Relaxed surfaces of Ta2MnV3 (P63/mmc)

Miller indices refer to the conventional cell with roughly a = 5.0 Å, c = 7.9 Å. A slab's termination, or an adsorbate's site, needn't be the most stable one. Unless it was free, the lattice is the bulk crystal's, which may come from another functional.

A (10-10) slab (4 Mn, 8 Ta and 12 V atoms), relaxed in RPBE:
24
Lattice="5.091 0 0 0 7.9833 0 0 0 22.2567" pbc="T T F"
V 2.545 5.988 7.434
Ta 0 4.568 7.685
Ta 0 7.407 7.685
V 1.19 1.996 8.145
V 3.901 1.996 8.145
Mn 2.545 4.008 8.839
Mn 2.545 7.967 8.839
V 1.267 5.988 9.733
V 3.824 5.988 9.733
V 2.545 1.996 10.323
Ta 0 0.484 10.408
Ta 0 3.507 10.408
Ta 2.545 4.476 11.849
Ta 2.545 7.499 11.849
V 0 5.988 11.934
V 1.279 1.996 12.524
V 3.812 1.996 12.524
Mn 0 0.016 13.418
Mn 0 3.976 13.418
V 1.356 5.988 14.111
V 3.735 5.988 14.111
Ta 2.545 0.576 14.572
Ta 2.545 3.416 14.572
V 0 1.996 14.822

A (10-10) slab with H added as an adsorbate (1 H, 8 Mn, 16 Ta and 24 V atoms), relaxed in RPBE with the first 24 atoms held:
49
Lattice="5.091 7.9833 0 -5.091 7.9833 0 0 0 22.2567" pbc="T T F"
V -2.545 5.988 6.184
V 2.545 5.988 6.184
Ta 0 4.568 6.435
Ta 0 7.407 6.435
Ta 0 12.551 6.435
Ta 0 15.391 6.435
V -1.19 1.996 6.895
V 1.19 1.996 6.895
V -1.19 9.979 6.895
V 1.19 9.979 6.895
Mn -2.545 4.008 7.589
Mn 2.545 4.008 7.589
Mn -2.545 7.967 7.589
Mn 2.545 7.967 7.589
V -1.267 5.988 8.483
V 1.267 5.988 8.483
V -1.267 13.971 8.483
V 1.267 13.971 8.483
V -2.545 9.979 9.073
V 2.545 9.979 9.073
Ta 0 0.484 9.158
Ta 0 3.507 9.158
Ta 0 8.468 9.158
Ta 0 11.491 9.158
Ta -2.547 4.476 10.602
Ta 2.549 4.478 10.598
Ta -2.542 7.497 10.597
Ta 2.544 7.499 10.602
V 0 5.985 10.684
V 0 13.972 10.684
V 1.272 1.996 11.269
V -1.283 9.98 11.283
V 1.286 9.979 11.269
V 3.815 9.979 11.274
Mn 0 0.015 12.166
Mn 0 3.975 12.165
Mn -0.002 7.989 12.167
Mn -0.001 11.969 12.166
V -3.73 6.003 12.864
V -1.347 5.978 12.87
V 1.36 5.969 12.863
V 3.745 5.993 12.87
Ta -2.556 8.556 13.33
Ta 2.555 8.555 13.323
Ta -2.555 11.4 13.329
Ta 2.555 11.4 13.324
V 0.041 9.973 13.543
V -0.013 1.992 13.591
H -3.38 9.978 14.575

A (10-10) slab with H added as an adsorbate (1 H, 8 Mn, 16 Ta and 24 V atoms), relaxed in RPBE with the first 24 atoms held:
49
Lattice="5.091 7.9833 0 -5.091 7.9833 0 0 0 22.2567" pbc="T T F"
V -2.545 5.988 6.184
V 2.545 5.988 6.184
Ta 0 4.568 6.435
Ta 0 7.407 6.435
Ta 0 12.551 6.435
Ta 0 15.391 6.435
V -1.19 1.996 6.895
V 1.19 1.996 6.895
V -1.19 9.979 6.895
V 1.19 9.979 6.895
Mn -2.545 4.008 7.589
Mn 2.545 4.008 7.589
Mn -2.545 7.967 7.589
Mn 2.545 7.967 7.589
V -1.267 5.988 8.483
V 1.267 5.988 8.483
V -1.267 13.971 8.483
V 1.267 13.971 8.483
V -2.545 9.979 9.073
V 2.545 9.979 9.073
Ta 0 0.484 9.158
Ta 0 3.507 9.158
Ta 0 8.468 9.158
Ta 0 11.491 9.158
Ta -2.545 4.478 10.599
Ta 2.545 4.474 10.6
Ta -2.545 7.498 10.608
Ta 2.545 7.498 10.596
V 0.005 5.991 10.68
V -0.005 13.974 10.68
V -3.815 9.978 11.273
V -1.276 9.978 11.273
V 1.28 9.977 11.278
V 3.811 9.977 11.278
Mn 0.007 3.977 12.165
Mn 0.013 7.997 12.167
Mn 5.078 7.997 12.167
Mn -0.007 11.961 12.165
V -3.755 6.007 12.893
V -1.336 6.007 12.893
V 1.345 5.972 12.857
V 3.746 5.972 12.857
Ta 2.545 8.531 13.327
Ta -2.545 8.571 13.32
Ta -2.545 11.397 13.322
Ta 2.545 11.401 13.316
V -0.011 1.984 13.566
V 0.011 9.968 13.566
H -2.545 5.275 14.191

A (10-10) slab with H added as an adsorbate (1 H, 8 Mn, 16 Ta and 24 V atoms), relaxed in RPBE with the first 24 atoms held:
49
Lattice="5.091 7.9833 0 -5.091 7.9833 0 0 0 22.2567" pbc="T T F"
V -2.545 5.988 6.184
V 2.545 5.988 6.184
Ta 0 4.568 6.435
Ta 0 7.407 6.435
Ta 0 12.551 6.435
Ta 0 15.391 6.435
V -1.19 1.996 6.895
V 1.19 1.996 6.895
V -1.19 9.979 6.895
V 1.19 9.979 6.895
Mn -2.545 4.008 7.589
Mn 2.545 4.008 7.589
Mn -2.545 7.967 7.589
Mn 2.545 7.967 7.589
V -1.267 5.988 8.483
V 1.267 5.988 8.483
V -1.267 13.971 8.483
V 1.267 13.971 8.483
V -2.545 9.979 9.073
V 2.545 9.979 9.073
Ta 0 0.484 9.158
Ta 0 3.507 9.158
Ta 0 8.468 9.158
Ta 0 11.491 9.158
Ta -2.545 4.478 10.598
Ta 2.545 4.479 10.592
Ta -2.545 7.496 10.592
Ta 2.545 7.497 10.598
V 0 5.988 10.686
V 0 13.971 10.686
V 1.27 1.996 11.284
V -1.27 9.979 11.284
V 1.289 9.979 11.264
V 3.802 9.979 11.264
Mn 0.003 0.016 12.169
Mn 0.003 3.975 12.169
Mn -0.003 8 12.169
Mn -0.003 11.959 12.169
V -3.735 5.984 12.868
V -1.356 5.984 12.868
V 1.356 5.991 12.868
V 3.735 5.991 12.868
Ta -2.545 8.549 13.321
Ta 2.545 8.558 13.323
Ta -2.545 11.409 13.321
Ta 2.545 11.401 13.323
V -0.061 1.996 13.572
V 0.061 9.979 13.572
H -2.545 9.979 14.709
